Relaxed structures from a DFT study of an N dangling bond (backed by three Ga) near the interface of Si3N4 on the polar faces of GaN

They can include metastable forms and reference structures, such as a clean host or a free molecule. Learned potentials proposed many of the starting structures, and made any amorphous part.

A reaction's end (Ga75H22N146Si50, charge +1), relaxed in r2SCAN:
293
Lattice="11.4786 0 0 -0.4415 11.4701 0 -0.2932 -0.2245 23.9293" pbc="T T T"
H 7.251 10.293 0.024
N 10.158 1.236 0.443
N 0.033 6.629 0.535
N 9.185 4.406 0.685
N 6.99 1.966 0.791
N 3.84 2.713 0.84
N 0.759 3.571 0.838
N 6.134 4.982 0.767
N 10.539 9.647 0.778
N 4.303 11.09 0.783
N 1.676 0.454 0.902
N 3.052 5.766 0.939
N 8.308 7.361 0.93
N 5.274 8.082 0.914
N 2.158 8.865 0.933
N 7.42 10.407 1.012
Ga 8.732 2.503 1.254
Ga 1.782 7.087 1.341
Ga 10.14 7.851 1.343
Ga 9.234 10.974 1.319
Ga 6.528 0.271 1.446
Ga 0.375 1.701 1.377
Ga 5.697 3.172 1.414
Ga 10.951 4.888 1.419
Ga 4.776 6.273 1.428
Ga 0.868 10.149 1.354
Ga 3.395 0.9 1.468
Ga 2.572 4.055 1.484
Ga 7.852 5.568 1.462
Ga 3.881 9.325 1.485
Ga 7.001 8.621 1.569
N 0.354 1.752 3.344
N 8.797 2.509 3.268
N 10.968 4.837 3.338
N 10.116 7.853 3.306
N 9.22 10.944 3.296
N 6.538 0.203 3.4
N 3.478 0.952 3.411
N 5.657 3.263 3.37
N 2.572 4 3.417
N 7.879 5.554 3.38
N 4.818 6.316 3.39
N 1.703 7.077 3.364
N 3.932 9.372 3.43
N 0.816 10.15 3.369
N 7.012 8.615 3.471
Ga 1.684 0.465 3.996
Ga 10.088 1.24 3.996
Ga 7.016 1.998 3.962
Ga 3.91 2.736 4.036
Ga 0.799 3.519 4.007
Ga 9.212 4.27 3.983
Ga 6.11 5.03 4.024
Ga 3.031 5.805 3.994
Ga -0.051 6.605 4.014
Ga 8.36 7.339 4.017
Ga 2.135 8.87 3.99
Ga 10.53 9.655 3.969
Ga 7.458 10.432 4.008
Ga 5.237 8.09 4.061
Ga 4.354 11.158 4.06
N 7.01 1.99 5.932
N 9.218 4.277 5.933
N 10.532 9.651 5.931
N 1.69 0.464 5.965
N 10.095 1.227 5.957
N 3.905 2.746 5.982
N 0.811 3.514 5.958
N 6.118 5.035 5.963
N 3.026 5.805 5.954
N -0.063 6.585 5.961
N 8.349 7.346 5.957
N 5.231 8.094 5.995
N 2.13 8.878 5.956
N 7.457 10.418 5.959
N 4.346 11.165 6.004
Ga 6.564 0.212 6.6
Ga 3.449 0.968 6.625
Ga 0.38 1.735 6.628
Ga 8.765 2.496 6.587
Ga 5.678 3.246 6.595
Ga 2.579 4.025 6.605
Ga 10.981 4.792 6.592
Ga 7.889 5.556 6.563
Ga 4.789 6.301 6.603
Ga 1.715 7.091 6.589
Ga 10.107 7.882 6.598
Ga 7.009 8.627 6.575
Ga 3.895 9.372 6.604
Ga 0.813 10.153 6.615
Ga 9.219 10.914 6.608
N 8.761 2.498 8.539
N 5.669 3.238 8.546
N 10.995 4.792 8.543
N 7.882 5.567 8.5
N 4.79 6.289 8.55
N 1.72 7.09 8.533
N 10.112 7.907 8.548
N 6.999 8.628 8.518
N 3.893 9.358 8.546
N 6.55 0.196 8.561
N 3.447 0.969 8.58
N 0.391 1.73 8.599
N 2.579 4.019 8.563
N 0.82 10.151 8.589
N 9.218 10.911 8.568
Ga 9.206 4.302 9.126
Ga -0.052 6.603 9.135
Ga 8.337 7.356 9.117
Ga 5.236 8.085 9.136
Ga 10.088 1.229 9.194
Ga 6.996 1.979 9.186
Ga 3.9 2.752 9.216
Ga 0.834 3.516 9.241
Ga 6.132 5.019 9.155
Ga 3.015 5.802 9.197
Ga 2.136 8.861 9.217
Ga 7.447 10.398 9.183
Ga 4.321 11.142 9.171
Ga 1.709 0.444 9.283
Ga 10.549 9.681 9.278
N 8.346 7.377 11.033
N 10.067 1.243 11.136
N 9.199 4.34 11.051
N 6.143 4.985 11.109
N 3.006 5.8 11.148
N -0.058 6.635 11.056
N 5.247 8.046 11.075
N 4.279 11.092 11.109
N 6.995 1.959 11.156
N 3.899 2.757 11.176
N 0.829 3.528 11.242
N 2.147 8.831 11.177
N 7.434 10.392 11.152
N 1.721 0.43 11.271
N 10.557 9.743 11.313
Ga 10.96 4.868 11.649
Ga 6.481 0.151 11.705
Ga 8.776 2.563 11.694
Ga 7.874 5.624 11.71
Ga 4.8 6.252 11.699
Ga 10.092 7.899 11.726
Ga 7 8.588 11.698
Ga 3.933 9.282 11.743
Ga 5.674 3.218 11.768
Ga 1.675 7.051 11.809
Ga 3.496 0.961 11.859
Ga 0.351 1.711 11.854
Ga 2.605 4.049 11.911
Ga 9.13 10.999 11.861
Ga 0.928 10.103 12
H 3.796 1.125 13.446
H 0.208 1.527 13.393
N 6.106 -0.024 13.537
N 8.941 2.947 13.549
N 10.787 5.198 13.582
N 8.076 5.774 13.63
N 5.007 6.096 13.601
N 9.995 7.817 13.625
N 6.981 8.28 13.59
N 1.405 7.112 13.739
N 4.057 8.673 13.741
N 2.961 4.262 13.808
N 9.028 -0.015 13.928
N 5.581 3.127 13.869
H -0.023 4.532 13.998
N 1.561 9.8 13.955
H 6.556 3.37 14.087
Si 9.143 4.568 14.078
Si 8.399 7.417 14.145
H 4.262 9.612 14.119
Si 5.494 7.609 14.192
Si -0.224 6.83 14.26
H 0.442 2.663 14.446
Si 4.577 4.64 14.361
Si 2.384 8.328 14.477
H 9.327 10.959 14.475
Si 5.597 1.31 14.553
Si 6.963 11.158 14.609
Si 8.832 1.704 14.703
N 0.543 3.4 15.151
Si 0.889 10.588 15.246
N 7.251 1.358 15.268
Si 2.158 3.913 15.278
N 1.518 0.797 15.496
N 9.194 4.324 15.747
N 10.666 10.638 15.673
N 4.651 0.458 15.892
N 10.09 1.83 15.906
N 3.345 2.747 15.859
N 5.693 7.638 15.904
N 8.467 7.851 15.854
N 6.585 10.163 15.922
N -0.393 6.781 16.01
N 4.716 4.824 16.091
Si 10.602 3.454 16.172
N 2.804 8.034 16.168
Si -0.109 0.798 16.275
Si 3.016 1.166 16.267
H 9.035 5.116 16.356
N 1.951 5.256 16.401
Si 7.037 8.579 16.439
Si 9.802 7.577 16.896
Si 4.376 7.92 16.899
N 1.285 10.021 16.889
Si 5.271 10.861 16.909
Si 4.546 3.335 16.982
H 6.424 2.048 17.055
Si 0.49 5.746 17.148
Si 3.448 5.388 17.204
Si -0.367 10.191 17.293
N 4.244 9.574 17.52
N 11.069 4.201 17.612
Si 2.506 9.161 17.597
N 5.696 2.346 17.712
H 6.808 6.037 17.839
N 2.594 1.343 17.919
N 10.3 8.909 17.937
N -0.144 0.31 18
N 9.397 6.43 18.094
N 4.065 6.69 18.099
N 6.854 0.112 18.165
N 3.495 3.987 18.193
N 7.088 8.76 18.151
H 2.027 0.608 18.315
H 8.746 2.127 18.639
N 0.596 6.739 18.578
Si 7.925 5.979 18.793
Si 2.67 2.714 18.939
Si 7.372 10.354 18.876
Si 5.916 1.264 19.149
N 9.641 2.196 19.119
Si 10.059 3.875 19.051
N 8.355 4.417 19.337
N 2.102 8.839 19.326
Si 10.363 0.678 19.418
Si 10.568 6.502 19.378
N 8.977 10.667 19.499
Si 10.103 9.296 19.634
Si 6.503 8.123 19.715
Si 4.279 6.271 19.823
N 4.981 -0.067 19.942
Si 1.6 7.256 19.921
N 1.296 3.016 19.968
N 3.808 2.289 20.126
N 10.931 4.964 20.076
N 5.426 4.894 20.162
N 7.502 6.858 20.248
N 2.56 5.844 20.251
N 9.879 7.768 20.313
N 4.896 7.918 20.263
N 6.642 9.751 20.316
N 6.396 2.466 20.364
Si 7.118 4.023 20.437
N 2.135 0.31 20.497
Si 1.129 4.645 20.61
N -0.033 9.873 20.595
Si 1.717 10.053 20.577
Si 3.772 0.72 20.797
Si 4.892 3.359 20.755
Si 4.784 9.739 20.798
N 10.984 0.925 21.136
Si 1.124 1.584 21.054
H -0.397 10.676 21.126
N 0.661 7.339 21.505
Si 8.686 7.365 21.485
H 0.166 8.23 21.503
N 3.143 9.892 21.648
Si 7.255 10.092 21.921
N 8.36 0.282 22.151
N 7.366 4.287 22.173
N 0.785 4.825 22.324
N 8.198 8.741 22.325
N 4.513 3.635 22.416
N 9.545 6.018 22.358
N 5.525 10.14 22.401
H 7.563 0.816 22.519
N 4.071 0.927 22.474
Si 9.8 1.254 22.503
N 1.668 2.281 22.546
N 10.125 3.031 22.518
H 5.519 6.11 22.559
Si -0.165 6.234 22.649
H 3.175 7.547 22.659
Si 8.969 4.39 22.84
H 3.244 6.818 22.804
Si 5.796 4.715 22.947
Si 3.433 2.395 23.049
Si 0.376 3.346 23.045
Si 4.043 10.811 22.964
H 10.174 9.402 23.687
H 7.952 7.295 23.85
H 5.009 7.907 23.824

A reaction's end (Ga75H22N146Si50, charge +1), relaxed in r2SCAN:
293
Lattice="11.4786 0 0 -0.4415 11.4701 0 -0.2932 -0.2245 23.9293" pbc="T T T"
H 7.285 10.297 0.024
N 10.171 1.226 0.444
N 0.042 6.628 0.546
N 9.191 4.401 0.686
N 1.699 0.427 0.836
N 7.003 1.958 0.786
N 3.849 2.703 0.837
N 0.773 3.563 0.836
N 6.138 4.972 0.768
N 10.551 9.633 0.791
N 4.326 11.096 0.804
N 3.066 5.777 0.853
N 8.313 7.351 0.929
N 5.276 8.076 0.897
N 2.171 8.856 0.856
N 7.433 10.399 1.015
Ga 8.746 2.498 1.26
Ga 9.248 10.969 1.332
Ga 0.415 1.675 1.366
Ga 5.704 3.162 1.419
Ga 10.958 4.869 1.426
Ga 4.759 6.255 1.424
Ga 1.791 7.02 1.385
Ga 10.143 7.838 1.358
Ga 0.845 10.187 1.413
Ga 6.562 0.276 1.478
Ga 3.373 0.903 1.479
Ga 2.595 4.087 1.468
Ga 7.854 5.556 1.467
Ga 3.928 9.331 1.506
Ga 7.012 8.61 1.571
N 0.365 1.739 3.337
N 8.803 2.502 3.27
N 10.975 4.83 3.341
N 10.114 7.845 3.314
N 9.23 10.936 3.304
N 6.545 0.195 3.414
N 3.481 0.946 3.415
N 5.663 3.255 3.371
N 2.58 4.001 3.405
N 7.882 5.547 3.382
N 4.821 6.314 3.386
N 1.701 7.086 3.358
N 3.918 9.362 3.416
N 0.822 10.125 3.374
N 7.011 8.611 3.468
Ga 1.687 0.451 4.006
Ga 10.1 1.237 3.999
Ga 7.022 1.997 3.976
Ga 3.909 2.734 4.037
Ga 0.812 3.507 4.003
Ga 9.218 4.265 3.988
Ga 6.11 5.027 4.026
Ga 3.032 5.803 3.995
Ga -0.046 6.599 4.024
Ga 8.36 7.332 4.025
Ga 2.128 8.86 4.032
Ga 10.538 9.644 3.988
Ga 7.468 10.423 4.021
Ga 5.238 8.08 4.066
Ga 4.353 11.155 4.067
N 7.014 1.987 5.938
N 9.221 4.273 5.935
N 10.535 9.647 5.942
N 1.693 0.458 5.97
N 10.1 1.224 5.959
N 3.908 2.743 5.982
N 0.816 3.509 5.955
N 6.121 5.031 5.964
N 3.028 5.804 5.953
N -0.061 6.582 5.966
N 8.35 7.343 5.96
N 5.232 8.094 5.995
N 2.136 8.875 5.975
N 7.461 10.413 5.965
N 4.349 11.159 6.004
Ga 6.566 0.208 6.607
Ga 3.452 0.966 6.629
Ga 0.385 1.732 6.632
Ga 8.77 2.492 6.593
Ga 5.679 3.244 6.6
Ga 2.582 4.022 6.607
Ga 10.986 4.787 6.596
Ga 7.89 5.552 6.568
Ga 4.79 6.298 6.605
Ga 1.717 7.085 6.599
Ga 10.109 7.877 6.608
Ga 7.01 8.623 6.583
Ga 3.9 9.37 6.619
Ga 0.815 10.151 6.63
Ga 9.223 10.912 6.617
N 8.764 2.497 8.543
N 5.671 3.237 8.548
N 10.996 4.79 8.545
N 7.885 5.566 8.503
N 4.792 6.289 8.549
N 1.721 7.089 8.538
N 7.001 8.627 8.523
N 6.552 0.195 8.565
N 3.45 0.969 8.582
N 0.394 1.728 8.603
N 2.581 4.019 8.562
N 10.113 7.905 8.554
N 3.896 9.357 8.555
N 0.822 10.151 8.599
N 9.22 10.911 8.574
Ga 9.209 4.301 9.131
Ga -0.05 6.601 9.141
Ga 8.339 7.355 9.124
Ga 5.239 8.083 9.142
Ga 10.091 1.228 9.2
Ga 6.998 1.979 9.192
Ga 3.902 2.752 9.22
Ga 0.837 3.515 9.245
Ga 6.133 5.019 9.158
Ga 3.017 5.801 9.2
Ga 2.138 8.859 9.225
Ga 7.449 10.397 9.189
Ga 4.322 11.142 9.177
Ga 1.712 0.445 9.29
Ga 10.55 9.681 9.287
N 8.347 7.379 11.038
N 10.068 1.244 11.14
N 9.199 4.341 11.054
N 6.144 4.988 11.108
N 3.007 5.803 11.145
N -0.058 6.636 11.06
N 5.248 8.049 11.078
N 4.279 11.095 11.114
N 6.995 1.96 11.16
N 3.899 2.76 11.176
N 0.829 3.529 11.242
N 2.147 8.834 11.182
N 7.434 10.394 11.156
N 1.726 0.434 11.279
N 10.558 9.745 11.319
Ga 6.481 0.153 11.711
Ga 8.776 2.565 11.698
Ga 10.961 4.869 11.652
Ga 7.873 5.624 11.713
Ga 4.799 6.253 11.7
Ga 10.094 7.9 11.73
Ga 7 8.589 11.702
Ga 3.934 9.284 11.747
Ga 5.673 3.222 11.774
Ga 1.677 7.051 11.814
Ga 3.502 0.969 11.859
Ga 0.352 1.715 11.858
Ga 2.603 4.055 11.92
Ga 9.129 11.001 11.866
Ga 0.93 10.106 12.006
H 0.204 1.524 13.396
N 6.095 -0.029 13.541
H 3.835 1.143 13.454
N 8.94 2.95 13.552
N 10.789 5.199 13.585
N 8.077 5.776 13.631
N 5.009 6.102 13.598
N 9.995 7.821 13.63
N 6.981 8.284 13.594
N 1.401 7.123 13.739
N 4.056 8.678 13.743
N 2.947 4.27 13.796
N 9.015 -0.007 13.934
N 5.575 3.138 13.86
H -0.018 4.534 14
N 1.568 9.813 13.959
H 6.546 3.38 14.092
Si 9.144 4.571 14.079
Si 8.397 7.417 14.141
H 4.262 9.618 14.117
Si 5.493 7.608 14.188
Si 4.554 4.647 14.346
Si -0.221 6.834 14.257
H 0.436 2.658 14.443
Si 5.564 1.315 14.541
Si 2.382 8.333 14.472
H 9.313 10.965 14.479
Si 6.95 11.17 14.613
Si 8.816 1.711 14.708
N 0.544 3.389 15.153
Si 0.886 10.592 15.246
N 7.231 1.368 15.268
Si 2.168 3.899 15.258
N 1.511 0.798 15.506
N 9.196 4.325 15.748
N 10.66 10.639 15.671
N 3.36 2.731 15.847
N 4.639 0.444 15.897
N 10.079 1.829 15.913
N 5.69 7.643 15.904
N 8.462 7.851 15.852
N 6.585 10.171 15.931
N -0.392 6.781 16.011
N 4.704 4.831 16.082
Si 10.603 3.452 16.167
N 2.802 8.036 16.168
Si -0.115 0.8 16.27
Si 3.012 1.168 16.273
H 9.039 5.117 16.357
N 1.948 5.249 16.391
Si 7.034 8.582 16.431
Si 9.797 7.571 16.885
Si 4.374 7.923 16.896
N 1.275 10.018 16.894
Si 5.255 10.857 16.9
H 6.397 2.039 17.037
Si 4.531 3.34 16.968
Si 0.494 5.741 17.14
Si 3.443 5.393 17.191
Si -0.378 10.189 17.287
N 4.242 9.571 17.536
N 11.069 4.198 17.61
Si 2.507 9.161 17.579
N 5.686 2.353 17.707
H 6.798 6.037 17.838
N 2.582 1.338 17.928
N 10.287 8.905 17.928
N -0.147 0.307 18.001
N 9.388 6.425 18.084
N 4.06 6.696 18.101
N 7.083 8.763 18.15
N 6.83 0.113 18.175
N 3.491 4.002 18.192
H 1.964 0.629 18.295
H 8.757 2.127 18.616
N 0.596 6.737 18.581
Si 7.92 5.976 18.789
Si 2.655 2.731 18.913
Si 7.369 10.361 18.858
Si 10.06 3.874 19.045
Si 5.913 1.285 19.133
N 9.636 2.195 19.123
N 8.353 4.414 19.334
N 2.098 8.842 19.333
Si 10.359 0.677 19.411
Si 10.557 6.496 19.363
N 8.966 10.668 19.491
Si 10.077 9.278 19.619
Si 6.514 8.115 19.71
Si 4.274 6.271 19.815
Si 1.591 7.249 19.923
N 4.954 -0.096 19.969
N 1.296 3.007 19.966
N 3.814 2.31 20.096
N 10.927 4.965 20.073
N 5.427 4.904 20.166
N 7.499 6.852 20.246
N 2.565 5.859 20.273
N 9.903 7.756 20.317
N 4.896 7.943 20.274
N 6.653 9.757 20.311
N 6.39 2.465 20.364
Si 7.124 4.023 20.441
N 2.163 0.29 20.531
Si 1.637 10.055 20.519
Si 1.116 4.637 20.614
N -0.072 9.895 20.566
Si 4.893 3.377 20.749
Si 4.863 9.769 20.749
Si 3.779 0.779 20.769
N 10.99 0.921 21.134
Si 1.127 1.582 21.06
H -0.43 10.707 21.093
Si 8.7 7.355 21.471
H 0.147 8.218 21.518
N 0.721 7.377 21.571
N 3.07 9.76 21.748
Si 7.288 10.091 21.916
H 3.076 8.774 22.016
N 8.366 0.278 22.156
N 7.368 4.288 22.175
N 0.779 4.822 22.321
N 8.213 8.739 22.311
N 4.521 3.61 22.412
N 9.554 6.018 22.363
N 5.519 10.135 22.385
H 7.572 0.811 22.532
N 4.066 0.903 22.451
Si 9.811 1.251 22.514
N 1.682 2.288 22.536
N 10.13 3.025 22.519
H 5.488 6.096 22.562
Si -0.155 6.231 22.662
Si 8.976 4.386 22.842
Si 0.387 3.345 23.048
Si 5.79 4.703 22.953
Si 4.106 10.853 23.015
Si 3.427 2.388 23.053
H 10.196 9.4 23.699
H 7.965 7.273 23.847
H 5.042 7.892 23.808
H 1.874 8.627 23.766

A reaction's end (Ga75H22N146Si50, charge +1), relaxed in r2SCAN:
293
Lattice="11.4786 0 0 -0.4415 11.4701 0 -0.2932 -0.2245 23.9293" pbc="T T T"
H 7.239 10.313 0.021
N 10.153 1.238 0.446
N 0.026 6.634 0.539
N 9.18 4.41 0.684
N 6.983 1.97 0.791
N 3.835 2.717 0.839
N 0.752 3.577 0.838
N 6.126 4.988 0.762
N 10.532 9.654 0.809
N 4.293 11.092 0.777
N 3.044 5.777 0.906
N 8.298 7.366 0.926
N 5.253 8.088 0.894
N 1.66 0.464 0.995
N 2.134 8.875 0.952
N 7.41 10.412 1.011
Ga 8.723 2.508 1.254
Ga 1.779 7.085 1.343
Ga 10.129 7.853 1.348
Ga 9.222 10.979 1.327
Ga 6.52 0.276 1.448
Ga 0.351 1.726 1.399
Ga 5.692 3.181 1.412
Ga 10.945 4.896 1.42
Ga 4.758 6.277 1.415
Ga 0.846 10.144 1.432
Ga 3.404 0.912 1.48
Ga 2.57 4.074 1.475
Ga 7.843 5.572 1.458
Ga 3.867 9.33 1.482
Ga 6.985 8.623 1.558
N 8.789 2.513 3.269
N 10.961 4.842 3.339
N 10.106 7.857 3.312
N 9.211 10.949 3.304
N 6.529 0.207 3.4
N 3.474 0.957 3.42
N 0.341 1.761 3.361
N 5.65 3.269 3.369
N 2.566 4.007 3.412
N 7.872 5.558 3.377
N 4.81 6.322 3.382
N 1.693 7.082 3.368
N 3.922 9.376 3.428
N 0.805 10.153 3.411
N 7.001 8.619 3.462
Ga 1.677 0.475 4.011
Ga 10.074 1.244 4.005
Ga 7.007 2.003 3.963
Ga 3.903 2.745 4.037
Ga 0.795 3.53 4.011
Ga 9.205 4.275 3.983
Ga 6.101 5.037 4.02
Ga 3.024 5.811 3.991
Ga -0.058 6.61 4.018
Ga 8.349 7.343 4.015
Ga 2.131 8.868 4.007
Ga 10.514 9.657 3.986
Ga 7.447 10.434 4.008
Ga 5.229 8.092 4.058
Ga 4.347 11.159 4.065
N 7.004 1.994 5.932
N 9.212 4.28 5.933
N 10.524 9.654 5.943
N 1.685 0.47 5.976
N 10.088 1.231 5.964
N 3.899 2.75 5.983
N 0.807 3.519 5.961
N 6.112 5.038 5.96
N 3.021 5.808 5.953
N -0.069 6.588 5.965
N 8.342 7.35 5.956
N 5.225 8.098 5.993
N 2.126 8.881 5.967
N 7.45 10.42 5.959
N 4.339 11.168 6.007
Ga 6.558 0.215 6.602
Ga 3.445 0.973 6.63
Ga 0.374 1.74 6.633
Ga 8.758 2.5 6.589
Ga 5.673 3.25 6.594
Ga 2.574 4.03 6.607
Ga 10.975 4.796 6.594
Ga 7.882 5.559 6.562
Ga 4.783 6.304 6.602
Ga 1.71 7.092 6.592
Ga 10.1 7.883 6.602
Ga 7.002 8.63 6.576
Ga 3.892 9.374 6.609
Ga 0.807 10.156 6.621
Ga 9.21 10.918 6.614
N 8.757 2.501 8.54
N 5.665 3.24 8.545
N 10.991 4.794 8.545
N 7.879 5.569 8.499
N 4.787 6.291 8.549
N 1.717 7.091 8.535
N 6.996 8.63 8.519
N 3.891 9.36 8.55
N 6.547 0.198 8.562
N 3.445 0.972 8.584
N 0.387 1.733 8.603
N 2.576 4.022 8.564
N 10.108 7.908 8.551
N 0.816 10.154 8.593
N 9.214 10.914 8.572
Ga 9.203 4.304 9.127
Ga -0.055 6.605 9.136
Ga 8.333 7.357 9.118
Ga 5.234 8.086 9.137
Ga 10.084 1.231 9.197
Ga 6.992 1.982 9.188
Ga 3.897 2.755 9.218
Ga 0.831 3.518 9.244
Ga 6.128 5.021 9.155
Ga 3.012 5.805 9.198
Ga 2.133 8.863 9.219
Ga 7.443 10.399 9.185
Ga 4.318 11.144 9.174
Ga 1.706 0.447 9.286
Ga 10.545 9.683 9.281
N 8.345 7.377 11.034
N 10.065 1.244 11.137
N 9.198 4.34 11.05
N 6.142 4.986 11.107
N 3.006 5.802 11.148
N -0.059 6.636 11.056
N 5.246 8.047 11.075
N 4.277 11.094 11.111
N 6.993 1.96 11.156
N 3.897 2.758 11.177
N 0.829 3.529 11.243
N 2.146 8.832 11.177
N 7.432 10.393 11.152
N 1.72 0.431 11.273
N 10.555 9.743 11.316
Ga 10.959 4.869 11.648
Ga 6.479 0.152 11.707
Ga 8.774 2.564 11.694
Ga 7.873 5.623 11.709
Ga 4.8 6.252 11.698
Ga 10.092 7.899 11.726
Ga 6.999 8.588 11.697
Ga 3.932 9.282 11.744
Ga 5.672 3.219 11.769
Ga 1.675 7.052 11.808
Ga 3.494 0.963 11.862
Ga 0.349 1.713 11.855
Ga 2.604 4.051 11.914
Ga 9.128 11 11.863
Ga 0.928 10.103 12.001
H 3.796 1.125 13.447
H 0.205 1.527 13.394
N 6.106 -0.025 13.538
N 8.941 2.946 13.548
N 10.789 5.194 13.581
N 8.077 5.771 13.628
N 5.011 6.095 13.6
N 9.997 7.812 13.625
N 6.983 8.278 13.588
N 1.407 7.111 13.737
N 4.06 8.672 13.739
N 2.962 4.266 13.808
N 9.03 -0.015 13.926
N 5.584 3.127 13.867
H -0.02 4.529 13.996
N 1.568 9.8 13.952
H 6.559 3.37 14.085
Si 9.146 4.566 14.078
Si 8.399 7.413 14.142
H 4.264 9.61 14.118
Si 5.496 7.607 14.19
Si -0.219 6.826 14.258
H 0.447 2.663 14.447
Si 4.578 4.638 14.36
Si 2.387 8.326 14.474
H 9.33 10.958 14.473
Si 5.6 1.311 14.554
Si 6.965 11.158 14.607
Si 8.834 1.703 14.701
N 0.548 3.398 15.152
Si 0.895 10.588 15.241
N 7.254 1.358 15.267
Si 2.165 3.91 15.277
N 1.525 0.797 15.493
N 9.199 4.324 15.747
N 10.671 10.639 15.663
N 8.467 7.842 15.85
N 4.656 0.457 15.893
N 10.094 1.83 15.902
N 3.353 2.743 15.855
N 5.696 7.635 15.902
N 6.591 10.16 15.919
N -0.386 6.774 16.008
N 4.721 4.822 16.09
Si 10.606 3.452 16.172
N 2.809 8.028 16.164
Si -0.104 0.798 16.268
Si 3.022 1.165 16.267
H 9.037 5.114 16.356
N 1.958 5.251 16.403
Si 7.041 8.575 16.435
Si 9.805 7.568 16.886
Si 4.381 7.917 16.897
N 1.289 10.017 16.883
Si 5.277 10.859 16.906
Si 4.55 3.334 16.98
H 6.431 2.05 17.052
Si 0.497 5.743 17.149
Si 3.456 5.386 17.205
Si -0.364 10.189 17.283
N 4.248 9.572 17.514
N 11.074 4.199 17.613
Si 2.512 9.157 17.588
N 5.702 2.346 17.71
H 6.817 6.032 17.837
N 2.594 1.343 17.918
N 10.296 8.904 17.915
N -0.142 0.307 17.991
N 9.406 6.427 18.091
N 4.073 6.688 18.1
N 7.09 8.756 18.147
N 6.861 0.111 18.159
N 3.504 3.987 18.196
H 2.017 0.613 18.31
H 8.752 2.127 18.646
N 0.607 6.737 18.582
Si 7.935 5.977 18.791
Si 2.678 2.714 18.939
Si 7.374 10.352 18.87
Si 5.925 1.265 19.145
N 9.65 2.193 19.12
Si 10.067 3.873 19.053
N 8.364 4.415 19.34
N 2.123 8.831 19.315
Si 10.369 0.671 19.412
Si 10.577 6.5 19.375
N 8.98 10.663 19.488
Si 10.102 9.288 19.605
Si 6.512 8.118 19.713
Si 4.288 6.271 19.824
N 4.996 -0.064 19.939
Si 1.614 7.257 19.925
N 1.308 3.017 19.973
N 3.818 2.284 20.12
N 10.942 4.965 20.076
N 5.434 4.892 20.162
N 7.514 6.856 20.245
N 2.572 5.849 20.267
N 9.894 7.769 20.31
N 4.908 7.912 20.267
N 6.651 9.747 20.313
N 6.406 2.467 20.361
Si 7.122 4.029 20.437
N 2.144 0.31 20.492
N -0.02 9.881 20.514
Si 1.139 4.646 20.616
Si 1.732 10.053 20.554
Si 3.782 0.716 20.793
Si 4.899 3.356 20.752
Si 4.795 9.735 20.792
N 10.99 0.918 21.135
Si 1.129 1.581 21.05
H -0.39 10.655 21.079
N 0.682 7.348 21.524
Si 8.698 7.365 21.481
H 0.162 8.223 21.501
N 3.167 9.888 21.624
Si 7.265 10.088 21.918
N 8.366 0.28 22.147
N 7.362 4.299 22.174
N 0.785 4.82 22.327
N 8.21 8.739 22.323
N 4.515 3.627 22.411
N 9.553 6.018 22.356
N 5.537 10.142 22.4
H 7.566 0.813 22.509
N 4.067 0.922 22.473
Si 9.801 1.255 22.499
N 10.12 3.03 22.516
N 1.662 2.267 22.554
H 5.484 6.114 22.555
Si -0.157 6.234 22.654
Si 8.967 4.393 22.839
Si 5.784 4.72 22.943
H 0.976 9.921 22.9
Si 3.433 2.393 23.047
Si 0.372 3.343 23.045
H 0.842 10.649 23.048
Si 4.051 10.808 22.955
H 10.203 9.418 23.716
H 7.95 7.299 23.845
H 4.992 7.919 23.803
